Relaxed surfaces of Cu2HgSiSe2S2 (C2)

Miller indices refer to the conventional cell with roughly a = 12.0 Å, b = 5.7 Å, c = 5.7 Å, beta = 117.1°. A slab's termination, or an adsorbate's site, needn't be the most stable one. Unless it was free, the lattice is the bulk crystal's, which may come from another functional.

A (100) slab (6 Cu, 3 Hg, 6 S, 6 Se and 3 Si atoms), relaxed in r2SCAN+rVV10:
24
Lattice="5.5845 0 0 0 5.5881 0 0 0 29.9124" pbc="T T F"
Cu 0.102 0.097 8.177
Se 4.327 1.887 8.159
S 1.386 4.004 8.347
Hg 2.853 0.213 9.615
Si 0.096 2.964 9.702
S 1.222 1.704 11.044
Se 4.358 4.184 11.135
Cu 5.534 0.341 12.334
Cu 2.742 2.806 12.315
Se 1.578 4.574 13.516
S 4.02 1.443 13.612
Si 2.866 0.223 14.956
Hg 5.584 3.017 14.956
S 4.02 4.592 16.3
Se 1.578 1.461 16.396
Cu 5.534 0.105 17.578
Cu 2.742 3.228 17.597
Se 4.358 1.85 18.777
S 1.222 4.33 18.869
Si 0.096 3.07 20.211
Hg 2.853 0.233 20.298
S 1.386 2.031 21.566
Cu 0.102 0.349 21.736
Se 4.327 4.148 21.753

A (110) slab (12 Cu, 6 Hg, 12 S, 12 Se and 6 Si atoms), relaxed in r2SCAN+rVV10 with the first 20 atoms held:
48
Lattice="6.6071 0 0 1.755 10.068 0 0 0 28.9355" pbc="T T F"
Hg 0.632 3.324 12.002
Hg 4.813 8.358 12.002
Se 6.104 1.045 12.724
Se 3.678 6.079 12.724
Cu 3.895 1.937 13.201
Cu 1.469 6.971 13.201
Se 7.038 4.958 14.073
Se 4.612 9.992 14.073
Si 0.631 0.221 14.54
Si 4.812 5.255 14.54
S 3.783 3.408 14.929
S 7.964 8.442 14.929
Cu 1.648 3.588 15.669
Cu 5.829 8.622 15.669
S 0.684 1.598 16.19
S 4.865 6.632 16.19
Hg 4.879 2.186 16.934
Hg 2.453 7.22 16.934
Se 1.318 4.942 17.656
Se 5.499 9.976 17.656
Se 2.053 2.235 7.664
Se 6.003 6.928 7.712
Hg 6.756 9.238 7.994
Cu 6.927 3.108 8.865
Se 2.69 5.882 8.863
Cu 4.101 7.763 8.932
Se 5.253 1.32 9.133
Si 2.924 1.477 9.538
Si 7.241 6.34 9.623
S 3.724 9.633 10.03
S 6.042 4.627 10.137
Cu 3.815 4.794 10.656
Cu 8.145 9.821 10.657
S 7.254 7.796 11.223
S 3.035 2.751 11.284
Cu 1.526 0.828 18.162
Cu 5.739 5.903 18.177
Se 4.623 3.847 19
Se 2.318 8.853 19.03
Si 6.658 8.994 19.427
Si 2.409 4.336 19.562
S 1.252 2.428 19.843
S 5.761 7.207 20.021
Cu 3.556 7.107 20.12
Cu 5.667 2.132 20.191
Hg 2.973 1.206 20.852
S 5.074 0.226 21.216
S 2.391 5.536 21.195

A (001) slab (12 Cu, 6 Hg, 12 S, 12 Se and 6 Si atoms), relaxed in r2SCAN+rVV10 with the first 22 atoms held:
48
Lattice="6.5439 0 0 1.7781 10.1012 0 0 0 29.0293" pbc="T T F"
Se 6.555 1.321 11.308
Se 4.172 6.372 11.308
Hg 1.14 3.603 12.033
Hg 5.301 8.653 12.033
Se 3.618 3.023 12.758
Se 7.779 8.073 12.758
Cu 0.287 0.154 13.422
Cu 4.448 5.205 13.422
S 6.595 4.809 14.051
S 4.212 9.86 14.051
Si 3.527 1.551 14.515
Si 7.688 6.602 14.515
S 5.606 1.255 14.978
S 3.223 6.306 14.978
Cu 6.666 3.164 15.608
Cu 4.283 8.214 15.608
Se 2.334 2.417 16.272
Se 6.495 7.467 16.272
Hg 3.462 4.698 16.996
Hg 7.623 9.749 16.996
Se 5.94 4.119 17.721
Se 3.558 9.169 17.721
Se 5.635 6.72 7.647
Se 1.151 1.94 7.693
Hg 3.437 7.713 8.039
Cu 6.049 8.752 8.827
S 4.404 3.631 8.926
Cu 2.179 3.67 8.958
S 1.735 8.914 9.126
Si 1.178 0.678 9.454
Si 5.381 5.357 9.582
S 3.232 0.183 10.026
S 0.951 5.219 10.017
Cu 4.354 2.108 10.581
Cu 1.967 7.164 10.624
Cu 2.501 1.286 18.44
Cu 6.764 6.315 18.419
S 4.697 0.875 18.948
S 2.389 5.921 19.029
Si 5.914 2.579 19.456
Si 3.361 7.818 19.565
S 5.565 7.617 19.914
S 1.326 2.207 20.117
Cu 2.687 3.975 20.074
Cu 7.115 9.248 20.151
Hg 5.378 5.533 20.995
Se 4.645 3.227 21.326
Se 2.436 8.622 21.381

A (22-1) slab (10 Cu, 5 Hg, 10 S, 10 Se and 5 Si atoms), relaxed in r2SCAN+rVV10 with the first 16 atoms held:
40
Lattice="6.5439 0 0 0.4839 10.3298 0 0 0 26.6251" pbc="T T F"
Cu 0.243 1.193 10.999
Se 2.455 2.037 11.533
Hg 1.744 7.966 11.567
Se 4.223 8.823 11.923
Cu 2.73 4.391 12.069
S 4.877 5.105 12.275
Si 3.648 0.588 12.851
S 5.727 1.116 13.007
Cu 4.948 7.056 13.426
Hg 5.966 3.5 13.993
Se 0.616 7.901 13.96
Se 1.9 4.357 14.35
Cu 0.892 10.255 14.496
S 2.555 0.639 14.702
Si 1.809 6.452 15.278
S 3.888 6.98 15.434
Se 1.594 7.471 6.972
S 3.895 10.074 8.039
Si 2.139 8.979 8.405
Se 4.958 6.425 8.85
Cu 2.608 6.616 8.942
Se 6.204 3 9.381
Hg 4.006 1.722 9.461
Cu 5.017 8.722 9.545
S 0.657 9.607 9.808
Si 5.914 5.073 10.378
S 1.49 5.551 10.602
Cu 2.55 2.626 15.93
Se 4.825 3.393 16.387
Hg 3.864 9.338 16.647
Se 6.403 10.182 16.638
Cu 5.296 5.71 16.699
S 0.833 6.429 17.162
Cu 1.183 8.569 17.709
Si 5.982 1.882 17.772
S 1.456 2.56 17.886
Cu 2.995 1.288 18.802
Hg 4.089 6.52 18.93
Se 2.833 9.36 19.043
S 4.975 1.831 19.572

A (31-1) slab (8 Cu, 4 Hg, 8 S, 8 Se and 4 Si atoms), relaxed in r2SCAN+rVV10 with the first 11 atoms held:
32
Lattice="6.6071 0 0 -0.066 7.8999 0 0 0 26.6213" pbc="T T F"
Hg 5.975 2.033 11.071
Cu 2.712 3.865 11.142
Si 5.976 6.041 11.117
S 5.923 5.996 13.266
Se 2.929 0.332 13.355
S 2.824 3.795 13.41
Se 6.177 2.05 13.71
Cu 4.959 4.115 14.101
Hg 1.728 6 14.214
Si 1.795 2.108 14.259
Cu 5.072 7.832 14.285
Se 4.68 0.31 6.957
Se 1.443 1.972 7.049
S 4.59 3.657 7.069
Hg 4.051 5.915 7.911
Si 3.497 2.035 7.974
Cu 6.525 3.375 8.124
Cu 0.014 0.576 8.284
S 3.531 2.015 10.131
Se 0.539 4.283 10.198
S 0.436 7.721 10.296
Se 3.763 5.97 10.56
Cu 2.637 0.125 10.957
S 1.786 2.074 16.414
Se 5.243 4.372 16.509
S 5.207 7.713 16.53
Cu 0.826 0.108 16.764
Cu 0.925 4.06 16.773
Hg 4.37 2.042 16.95
Se 2.024 6.075 16.944
Si 4.225 6.134 17.746
S 4.408 6.215 19.691

A (20-1) slab (12 Cu, 6 Hg, 12 S, 12 Se and 6 Si atoms), relaxed in r2SCAN+rVV10 with the first 18 atoms held:
48
Lattice="6.6071 0 0 1.8869 10.1226 0 0 0 28.8557" pbc="T T F"
Hg 3.01 1.381 11.975
Hg 7.257 6.442 11.975
S 0.598 1.973 12.715
S 4.845 7.034 12.715
Cu 3.994 4.962 13.057
Cu 8.241 10.023 13.057
Se 4.145 0.165 14.033
Se 1.785 5.226 14.033
Si 0.651 3.272 14.428
Si 4.898 8.333 14.428
Se 5.032 3.66 14.822
Se 2.672 8.721 14.822
Cu 3.815 1.798 15.799
Cu 1.455 6.859 15.799
S 1.68 2.478 16.141
S 5.927 7.539 16.141
Hg 0.584 0.25 16.88
Hg 4.831 5.311 16.88
S 7.151 8.4 7.702
S 3.193 3.053 7.801
Hg 2.666 7.436 8.069
Cu 6.72 6.467 8.7
Cu 2.044 1.458 8.822
Se 6.322 1.45 8.836
Se 4.416 6.182 9.202
Si 3.18 4.178 9.487
Si 7.292 9.663 9.522
Se 5.026 9.815 9.922
Se 0.963 4.731 9.972
Cu 6.258 2.798 10.811
Cu 3.828 7.938 10.883
S 1.714 8.717 11.19
S 4.171 3.572 11.298
S 4.743 0.82 17.643
S 2.421 5.891 17.584
Cu 1.795 3.755 18.017
Cu 5.847 8.837 18.032
Se 6.074 4.026 18.814
Se 3.592 9.099 18.935
Si 4.748 2.215 19.296
Si 2.521 7.059 19.397
Se 6.806 7.328 19.748
Cu 1.197 0.978 20.027
Se 2.705 2.77 19.998
Cu 5.074 5.641 20.103
Hg 7.108 9.497 20.815
S 5.902 1.607 21.062
S 3.306 6.316 21.139

A (11-1) slab (6 Cu, 3 Hg, 6 S, 6 Se and 3 Si atoms), relaxed in r2SCAN+rVV10 with the first 10 atoms held:
24
Lattice="6.5439 0 0 -1.8386 6.3461 0 0 0 25.7559" pbc="T T F"
Cu 0.347 4.82 10.786
Cu 4.404 1.456 11.02
Se 0.072 2.44 11.19
S 3.344 2.153 12.905
Hg 3.583 4.733 12.904
Se -0.483 5.661 12.906
Si 1.265 1.606 12.962
Cu 4.569 1.621 14.736
S 0.172 2.36 14.653
Cu 0.243 4.603 14.97
Se 2.701 5.512 6.953
Cu 0.678 5.212 7.846
Se 3.925 2.517 8.812
Si 3.492 4.791 8.885
S -0.988 5.473 9.112
Hg 1.671 1.541 9.314
S 2.502 5.522 10.682
Se 2.473 5.546 15.151
Hg 1.709 1.475 16.493
S -0.921 5.392 16.743
Se 3.971 2.456 17.003
Si 3.556 4.724 17.031
Cu 0.797 5.159 17.963
S 2.736 5.379 18.805

A (22-1) slab (10 Cu, 5 Hg, 10 S, 10 Se and 5 Si atoms), relaxed in r2SCAN+rVV10 with the first 16 atoms held:
40
Lattice="6.5439 0 0 0.4839 10.3298 0 0 0 26.9818" pbc="T T F"
Cu 2.565 5.658 11.356
Hg 3.583 2.102 11.923
Se 4.777 6.503 11.89
Se 6.061 2.959 12.28
Cu 5.053 8.857 12.426
S 0.656 9.571 12.632
Si 5.97 5.054 13.208
S 1.505 5.582 13.364
Cu 0.243 1.193 13.782
Se 2.455 2.037 14.316
Hg 1.744 7.966 14.35
Se 4.223 8.823 14.707
Cu 2.73 4.391 14.853
S 4.877 5.105 15.059
Si 3.648 0.588 15.634
S 5.727 1.116 15.791
Hg 0.317 1.886 5.818
Se 3.422 1.617 7.332
S 5.728 4.229 8.398
Si 3.984 3.117 8.776
Se 0.256 0.554 9.203
Cu 4.453 0.763 9.299
Se 1.99 7.467 9.737
Hg 6.327 6.211 9.818
Cu 0.301 2.856 9.888
S 2.488 3.743 10.165
Si 1.698 9.537 10.738
S 3.817 10.019 10.958
Cu 4.837 7.078 16.267
Se 0.57 7.85 16.726
Cu 1.16 10.128 16.794
Se 1.676 4.315 16.983
Hg 5.693 3.42 17.094
S 2.644 0.562 17.5
Cu 2.999 2.692 18.063
Si 1.739 6.353 18.113
S 3.742 7.073 18.217
Cu 5.271 5.788 19.143
Se 4.577 3.581 19.418
S 0.716 6.314 19.902
